Relaxed structures: P63/mmc Ti2AlC(0001) on F-43m InP(110)

12 cells of Ti2AlC(0001) on 4 of InP(110), with [11-20] along [001]; the film is strained by +5.0% and −3.6% in the plane and −0.2% along its normal. The learned potential PET-MAD placed the film on the substrate, for up to three pairs of terminations. DFT then relaxed up to 6 Å on each side of the interface, with the rest of the substrate held and the rest of the film rigid, and the same atoms of each slab alone.

The interface (24 Al, 24 C, 44 In, 44 P and 48 Ti atoms), relaxed in r2SCAN+rVV10:
184
Lattice="0 5.886 0 -16.6482 0 0 0 0 48" pbc="T T F"
P -14.569 4.235 6.694
P -10.407 4.235 6.694
P -6.245 4.235 6.694
P -2.083 4.235 6.694
In -12.489 5.468 7.355
In -8.327 5.468 7.355
In -4.165 5.468 7.355
In -0.003 5.468 7.355
In -14.565 2.93 8.915
In -10.403 2.93 8.915
In -6.24 2.93 8.915
In -2.079 2.93 8.915
P -16.646 1.466 9.014
P -12.484 1.466 9.014
P -8.322 1.466 9.014
P -4.16 1.466 9.014
P -14.566 4.383 11.048
P -10.404 4.383 11.048
P -6.242 4.383 11.048
P -2.08 4.383 11.048
In -16.646 5.865 11.108
In -12.484 5.865 11.108
In -8.322 5.865 11.108
In -4.16 5.865 11.108
P -12.486 1.472 13.154
P -8.324 1.472 13.154
P -4.162 1.472 13.154
P 0 1.472 13.154
In -14.567 2.943 13.154
In -10.405 2.943 13.154
In -6.243 2.943 13.154
In -2.081 2.943 13.154
In -12.486 0 15.236
In -8.324 0 15.236
In -4.162 0 15.236
In 0 0 15.236
P -14.567 4.415 15.236
P -10.405 4.415 15.236
P -6.243 4.415 15.236
P -2.081 4.415 15.236
P -12.486 1.472 17.317
P -8.324 1.472 17.317
P -4.162 1.472 17.317
P 0 1.472 17.317
In -14.567 2.943 17.317
In -10.405 2.943 17.317
In -6.243 2.943 17.317
In -2.081 2.943 17.317
In -12.486 0 19.398
In -8.324 0 19.398
In -4.162 0 19.398
In 0 0 19.398
P -14.567 4.415 19.398
P -10.405 4.415 19.398
P -6.243 4.415 19.398
P -2.081 4.415 19.398
P -12.486 1.472 21.479
P -8.324 1.472 21.479
P -4.162 1.472 21.479
P 0 1.472 21.479
In -14.567 2.943 21.479
In -10.405 2.943 21.479
In -6.243 2.943 21.479
In -2.081 2.943 21.479
In -16.601 0.006 23.541
P -2.059 4.45 23.541
In -8.291 5.838 23.521
In -4.193 5.793 23.473
In -12.459 0.059 23.568
P -10.402 4.445 23.561
P -14.515 4.468 23.565
P -6.24 4.303 23.654
P -16.582 1.707 25.413
In -2.183 2.905 25.542
P -4.1 1.234 25.588
P -8.358 1.45 25.557
P -12.499 1.654 25.558
In -10.361 3.058 25.706
In -6.17 2.763 25.764
In -14.547 3.212 25.792
In -3.08 0.298 27.739
In -12.118 0.558 27.742
In -0.027 0.92 27.745
In -8.346 0.307 27.784
P -10.635 4.341 27.975
P -2.519 3.186 28.122
P -14.693 4.31 28.127
P -6.314 3.307 28.235
Ti -4.473 3.061 29.944
Ti -10.091 0.125 30.017
Ti -1.732 1.614 29.978
Ti -15.575 3.035 30.023
Ti -10.094 3.032 30.01
Ti -12.821 4.564 29.971
Ti -1.778 4.562 29.987
Ti -15.538 0.086 30.055
Ti -4.553 0.132 30.109
Ti -12.831 1.617 30.132
Ti -7.264 1.64 30.061
Ti -7.264 4.563 30.06
C -0.778 0.134 31.123
C -3.575 1.596 31.143
C -0.805 3.081 31.11
C -9.145 4.528 31.121
C -3.575 4.545 31.136
C -11.909 0.129 31.183
C -6.369 0.143 31.174
C -14.66 1.586 31.17
C -9.12 1.585 31.153
C -11.888 3.09 31.152
C -6.349 3.089 31.215
C -14.66 4.514 31.195
Ti -13.739 0.107 32.327
Ti -8.211 0.121 32.307
Ti -2.625 0.135 32.29
Ti -16.526 1.603 32.287
Ti -10.957 1.603 32.314
Ti -5.412 1.62 32.314
Ti -13.733 3.078 32.323
Ti -8.213 3.069 32.304
Ti -2.649 3.069 32.287
Ti -16.525 4.537 32.283
Ti -5.41 4.539 32.317
Ti -10.967 4.55 32.302
Al -15.526 0.128 34.562
Al -9.976 0.128 34.562
Al -4.427 0.128 34.562
Al -12.751 1.6 34.562
Al -7.202 1.6 34.562
Al -1.652 1.6 34.562
Al -15.526 3.071 34.562
Al -9.976 3.071 34.562
Al -4.427 3.071 34.562
Al -12.751 4.543 34.562
Al -7.202 4.543 34.562
Al -1.652 4.543 34.562
Ti -13.704 0.129 36.81
Ti -8.155 0.129 36.81
Ti -2.606 0.129 36.81
Ti -16.479 1.601 36.81
Ti -10.93 1.601 36.81
Ti -5.38 1.601 36.81
Ti -13.704 3.072 36.81
Ti -8.155 3.072 36.81
Ti -2.606 3.072 36.81
Ti -16.479 4.544 36.81
Ti -10.93 4.544 36.81
Ti -5.38 4.544 36.81
C -11.855 0.128 37.954
C -6.305 0.128 37.954
C -0.756 0.128 37.954
C -14.629 1.6 37.954
C -9.08 1.6 37.954
C -3.531 1.6 37.954
C -11.855 3.071 37.954
C -6.305 3.071 37.954
C -0.756 3.071 37.954
C -14.629 4.543 37.954
C -9.08 4.543 37.954
C -3.531 4.543 37.954
Ti -15.56 0.129 39.107
Ti -10.011 0.129 39.107
Ti -4.462 0.129 39.107
Ti -12.786 1.601 39.107
Ti -7.236 1.601 39.107
Ti -1.687 1.601 39.107
Ti -15.56 3.072 39.107
Ti -10.011 3.072 39.107
Ti -4.462 3.072 39.107
Ti -12.786 4.544 39.107
Ti -7.236 4.544 39.107
Ti -1.687 4.544 39.107
Al -13.746 0.131 41.341
Al -8.196 0.131 41.341
Al -2.647 0.131 41.341
Al -16.52 1.603 41.341
Al -10.971 1.603 41.341
Al -5.422 1.603 41.341
Al -13.746 3.074 41.341
Al -8.196 3.074 41.341
Al -2.647 3.074 41.341
Al -16.52 4.546 41.341
Al -10.971 4.546 41.341
Al -5.422 4.546 41.341

The strained slab of P63/mmc Ti2AlC(0001) alone (24 Al, 24 C and 48 Ti atoms), relaxed in r2SCAN+rVV10:
96
Lattice="0 5.886 0 -16.6482 0 0 0 0 25.6" pbc="T T F"
Ti -15.606 0.179 7.142
Ti -10.056 0.179 7.142
Ti -4.507 0.179 7.142
Ti -12.831 1.65 7.142
Ti -7.282 1.65 7.142
Ti -1.732 1.65 7.142
Ti -15.606 3.122 7.142
Ti -10.056 3.122 7.142
Ti -4.506 3.122 7.142
Ti -12.831 4.593 7.142
Ti -7.282 4.593 7.142
Ti -1.732 4.593 7.142
C -11.896 0.179 8.249
C -6.347 0.179 8.249
C -0.797 0.179 8.249
C -14.671 1.65 8.249
C -9.122 1.65 8.249
C -3.572 1.65 8.249
C -11.896 3.122 8.249
C -6.347 3.122 8.249
C -0.797 3.122 8.249
C -14.671 4.593 8.249
C -9.121 4.593 8.249
C -3.572 4.593 8.249
Ti -13.745 0.179 9.424
Ti -8.195 0.179 9.424
Ti -2.646 0.179 9.424
Ti -16.519 1.65 9.424
Ti -10.97 1.65 9.424
Ti -5.42 1.65 9.424
Ti -13.745 3.122 9.424
Ti -8.195 3.122 9.424
Ti -2.646 3.122 9.424
Ti -16.519 4.593 9.424
Ti -10.97 4.593 9.424
Ti -5.42 4.593 9.424
Al -15.531 0.178 11.678
Al -9.981 0.178 11.678
Al -4.432 0.178 11.678
Al -12.756 1.65 11.678
Al -7.207 1.65 11.678
Al -1.657 1.65 11.678
Al -15.531 3.121 11.678
Al -9.981 3.121 11.678
Al -4.432 3.121 11.678
Al -12.756 4.593 11.678
Al -7.207 4.593 11.678
Al -1.657 4.593 11.678
Ti -13.709 0.18 13.926
Ti -8.16 0.18 13.926
Ti -2.61 0.18 13.926
Ti -16.484 1.651 13.926
Ti -10.934 1.651 13.926
Ti -5.385 1.651 13.926
Ti -13.709 3.123 13.926
Ti -8.16 3.123 13.926
Ti -2.61 3.123 13.926
Ti -16.484 4.594 13.926
Ti -10.934 4.594 13.926
Ti -5.385 4.594 13.926
C -11.86 0.179 15.07
C -6.31 0.179 15.07
C -0.761 0.179 15.07
C -14.634 1.65 15.07
C -9.085 1.65 15.07
C -3.535 1.65 15.07
C -11.86 3.122 15.07
C -6.31 3.122 15.07
C -0.761 3.122 15.07
C -14.634 4.593 15.07
C -9.085 4.593 15.07
C -3.535 4.593 15.07
Ti -15.565 0.18 16.224
Ti -10.016 0.18 16.224
Ti -4.466 0.18 16.224
Ti -12.79 1.651 16.224
Ti -7.241 1.651 16.224
Ti -1.692 1.651 16.224
Ti -15.565 3.123 16.224
Ti -10.016 3.123 16.224
Ti -4.466 3.123 16.224
Ti -12.79 4.594 16.224
Ti -7.241 4.594 16.224
Ti -1.692 4.594 16.224
Al -13.751 0.182 18.457
Al -8.201 0.182 18.457
Al -2.652 0.182 18.457
Al -16.525 1.653 18.457
Al -10.976 1.653 18.457
Al -5.427 1.653 18.457
Al -13.751 3.125 18.457
Al -8.201 3.125 18.457
Al -2.652 3.125 18.457
Al -16.525 4.596 18.457
Al -10.976 4.596 18.457
Al -5.427 4.596 18.457
